Relaxed structures: I41/amd Sn(101) on Pm-3m TmTl(110)

4 cells of Sn(101) on 4 of TmTl(110), with [1-3-1] along [1-12]; the film is strained by +3.3% and −3.0% in the plane and +0.4% along its normal. The learned potential PET-MAD placed the film on the substrate, for up to three pairs of terminations. DFT then relaxed up to 6 Å on each side of the interface, with the rest of the substrate held and the rest of the film rigid, and the same atoms of each slab alone.

The interface (Sn40Tl20Tm20), relaxed in r2SCAN+rVV10:
80
Lattice="7.4147 5.243 0 -7.4147 5.243 0 0 0 38.4" pbc="T T F"
Tl -1.862 2.63 6.543
Tl 1.846 2.63 6.543
Tl -1.862 7.873 6.543
Tl 1.846 7.873 6.543
Tm -0.008 0.01 6.642
Tm -3.715 5.253 6.642
Tm -0.008 5.253 6.642
Tm 3.699 5.253 6.642
Tl -5.563 5.252 9.349
Tl -1.856 5.252 9.349
Tl 1.852 5.252 9.349
Tl 5.559 5.252 9.349
Tm -3.711 2.627 9.368
Tm -0.004 2.627 9.368
Tm 3.704 2.627 9.368
Tm -0.004 7.87 9.368
Tm 0 0 12.047
Tl -1.854 2.622 12.047
Tl 1.854 2.622 12.047
Tm -3.707 5.243 12.047
Tm 0 5.243 12.047
Tm 3.707 5.243 12.047
Tl -1.854 7.865 12.047
Tl 1.854 7.864 12.047
Tm -3.631 2.642 14.624
Tl 1.783 5.165 14.634
Tl 5.582 5.177 14.656
Tm -3.699 7.787 14.746
Tm -0.052 7.811 14.71
Tm 0.027 2.591 14.766
Tl -5.537 5.244 14.765
Tl -1.883 5.221 14.864
Tl 1.982 8.08 16.998
Tm 3.55 5.298 17.227
Tl -1.875 2.697 17.266
Tl 1.827 2.389 17.429
Tl -2.217 7.747 17.498
Tm -0.131 10.344 17.505
Tm -0.076 5.5 17.608
Tm -3.882 4.928 18.907
Sn 5.117 5.091 19.783
Sn 1.068 7.841 19.758
Sn 1.972 4.792 19.9
Sn -0.921 3.689 19.961
Sn -1.596 6.58 20.515
Sn 2.896 2.123 20.618
Sn -6.841 5.413 20.606
Sn 3.93 7.693 20.793
Sn -3.975 4.859 22.532
Sn -2.151 8.947 22.451
Sn -0.238 2.338 22.596
Sn 1.596 6.174 22.577
Sn 0.716 9.047 23.331
Sn -1.113 5.155 23.378
Sn 4.489 6.446 23.466
Sn 2.692 2.449 23.564
Sn 0.142 0.843 25.341
Sn -3.565 3.464 25.341
Sn 1.996 4.775 25.341
Sn -1.711 7.396 25.341
Sn -0.666 3.639 26.211
Sn 4.896 4.95 26.211
Sn -4.373 6.261 26.211
Sn 1.188 7.572 26.211
Sn 2.484 3.283 28.143
Sn -1.223 5.905 28.143
Sn 4.338 7.215 28.143
Sn 0.63 9.837 28.143
Sn -0.173 2.156 29.044
Sn -3.88 4.778 29.044
Sn 1.681 6.088 29.044
Sn -2.027 8.71 29.044
Sn -0.824 4.543 30.894
Sn 4.737 5.853 30.894
Sn -4.531 7.164 30.894
Sn 1.03 8.475 30.894
Sn 0.234 0.722 31.717
Sn -3.474 3.343 31.717
Sn 2.087 4.654 31.717
Sn -1.62 7.276 31.717

The strained slab of I41/amd Sn(101) alone (Sn40), relaxed in r2SCAN+rVV10:
40
Lattice="7.4147 5.243 0 -7.4147 5.243 0 0 0 25.6" pbc="T T F"
Sn -0.656 3.699 6.844
Sn 1.201 7.645 6.885
Sn 4.91 5.159 7.213
Sn -4.352 6.461 7.178
Sn -3.334 2.644 7.741
Sn 2.216 3.941 7.72
Sn -6.946 5.099 7.756
Sn -1.379 6.377 7.776
Sn -0.227 2.268 9.562
Sn 1.636 6.249 9.627
Sn -3.896 4.856 9.724
Sn -2.044 8.7 9.664
Sn 4.555 6.37 10.444
Sn 2.651 2.481 10.458
Sn -0.992 5.08 10.533
Sn 0.82 9.052 10.522
Sn 0.239 0.805 12.416
Sn -3.469 3.427 12.416
Sn 2.092 4.737 12.416
Sn -1.615 7.359 12.416
Sn -0.569 3.602 13.286
Sn 4.992 4.913 13.286
Sn -4.277 6.223 13.286
Sn 1.285 7.534 13.286
Sn 2.58 3.246 15.218
Sn -1.127 5.867 15.218
Sn 4.434 7.178 15.218
Sn 0.727 9.8 15.218
Sn -0.077 2.119 16.119
Sn -3.784 4.74 16.119
Sn 1.777 6.051 16.119
Sn -1.93 8.673 16.119
Sn -0.727 4.505 17.969
Sn 4.834 5.816 17.969
Sn -4.435 7.127 17.969
Sn 1.126 8.437 17.969
Sn 0.33 0.684 18.792
Sn -3.377 3.306 18.792
Sn 2.184 4.617 18.792
Sn -1.524 7.238 18.792
